Relaxed crystal structures

YNb3N4 (R-3m), relaxed in r2SCAN:
{"group": "R-3m", "cell": {"a": 3.194, "c": 31.15}, "sites": [["Y", "3a", 0, 0, 0], ["Nb", "6c", 0, 0, 0.2458], ["Nb", "3b", 0, 0, 0.5], ["N", "6c", 0, 0, 0.1277], ["N", "6c", 0, 0, 0.3812]]}

YTcN3 (R3c), relaxed in r2SCAN:
{"group": "R3c", "cell": {"a": 5.53, "c": 13.556}, "sites": [["Y", "6a", 0, 0, 0.285], ["Tc", "6a", 0, 0, 0.0255], ["N", "18b", 0.4101, -0.0025, 0.2514]]}

YTa2N2 (R-3m), relaxed in r2SCAN:
{"group": "R-3m", "cell": {"a": 3.152, "c": 23.559}, "sites": [["Y", "3a", 0, 0, 0], ["Ta", "6c", 0, 0, 0.2173], ["N", "6c", 0, 0, 0.3987]]}

YTa2N2 (P-3m1), relaxed in r2SCAN:
{"group": "P-3m1", "cell": {"a": 3.125, "c": 7.997}, "sites": [["Y", "1a", 0, 0, 0], ["Ta", "2d", "2/3", "1/3", 0.3463], ["N", "2d", "1/3", "2/3", 0.1899]]}

YHf2N2 (P-3m1), relaxed in r2SCAN:
{"group": "P-3m1", "cell": {"a": 3.3, "c": 8.03}, "sites": [["Y", "1a", 0, 0, 0], ["Hf", "2d", "2/3", "1/3", 0.3301], ["N", "2d", "1/3", "2/3", 0.1914]]}

YNb4N3 (R-3m), relaxed in r2SCAN:
{"group": "R-3m", "cell": {"a": 3.155, "c": 38.183}, "sites": [["Y", "3a", 0, 0, 0], ["Nb", "6c", 0, 0, 0.2618], ["Nb", "6c", 0, 0, 0.1355], ["N", "6c", 0, 0, 0.373], ["N", "3b", 0, 0, 0.5]]}

YThW2N6 (R32), relaxed in r2SCAN:
{"group": "R32", "cell": {"a": 5.598, "c": 13.482}, "sites": [["Y", "3a", 0, 0, 0], ["Th", "3b", 0, 0, 0.5], ["W", "6c", 0, 0, 0.2505], ["N", "9d", 0.4213, 0, 0], ["N", "9e", 0.5701, 0, 0.5]]}

YThW2N6 (Imm2), relaxed in r2SCAN:
{"group": "Imm2", "cell": {"a": 5.571, "b": 7.795, "c": 5.611}, "sites": [["Y", "2a", 0, 0, 0.505], ["Th", "2b", 0, 0.5, 0.4778], ["W", "4d", 0, 0.2494, -0.0117], ["N", "2a", 0, 0, 0.0816], ["N", "2b", 0, 0.5, 0.9029], ["N", "8e", 0.2531, 0.2997, 0.2334]]}

YThMo2N6 (Imm2), relaxed in r2SCAN:
{"group": "Imm2", "cell": {"a": 5.557, "b": 7.773, "c": 5.615}, "sites": [["Y", "2a", 0, 0, 0.505], ["Th", "2b", 0, 0.5, 0.4773], ["Mo", "4d", 0, 0.2498, -0.0099], ["N", "2a", 0, 0, 0.0832], ["N", "2b", 0, 0.5, 0.8993], ["N", "8e", 0.2527, 0.3016, 0.2325]]}

CeYW2N6 (Cm), relaxed in r2SCAN:
{"group": "Cm", "cell": {"a": 9.707, "b": 5.539, "c": 5.577, "beta": 124.87}, "sites": [["Ce", "2a", 0, 0, 0], ["Y", "2a", 0.4958, 0, 0.531], ["W", "2a", 0.2572, 0, 0.7872], ["W", "2a", 0.7607, 0, 0.2794], ["N", "2a", 0.4816, 0, 0.0891], ["N", "2a", 0.9818, 0, 0.4044], ["N", "4b", 0.181, 0.2533, 0.9321], ["N", "4b", 0.2832, 0.2437, 0.5343]]}

YPaW2N6 (Imm2), relaxed in r2SCAN:
{"group": "Imm2", "cell": {"a": 5.578, "b": 7.726, "c": 5.55}, "sites": [["Y", "2a", 0, 0, 0.505], ["Pa", "2b", 0, 0.5, 0.4627], ["W", "4d", 0, 0.2473, -0.0113], ["N", "2a", 0, 0, 0.082], ["N", "2b", 0, 0.5, 0.8683], ["N", "8e", 0.2474, 0.3102, 0.2353]]}

YThW2N6 (I-42m), relaxed in r2SCAN:
{"group": "I-42m", "cell": {"a": 5.501, "c": 8.019}, "sites": [["Y", "2a", 0, 0, 0], ["Th", "2b", 0, 0, 0.5], ["W", "4d", 0, 0.5, 0.25], ["N", "4c", 0, 0.5, 0], ["N", "8i", 0.1856, 0.1856, 0.246]]}

YThW2N6 (Imm2), relaxed in PBE:
{"group": "Imm2", "cell": {"a": 5.597, "b": 7.822, "c": 5.632}, "sites": [["Y", "2a", 0, 0, 0.505], ["Th", "2b", 0, 0.5, 0.4753], ["W", "4d", 0, 0.2494, -0.0131], ["N", "2a", 0, 0, 0.082], ["N", "2b", 0, 0.5, 0.8999], ["N", "8e", 0.2531, 0.3009, 0.2319]]}
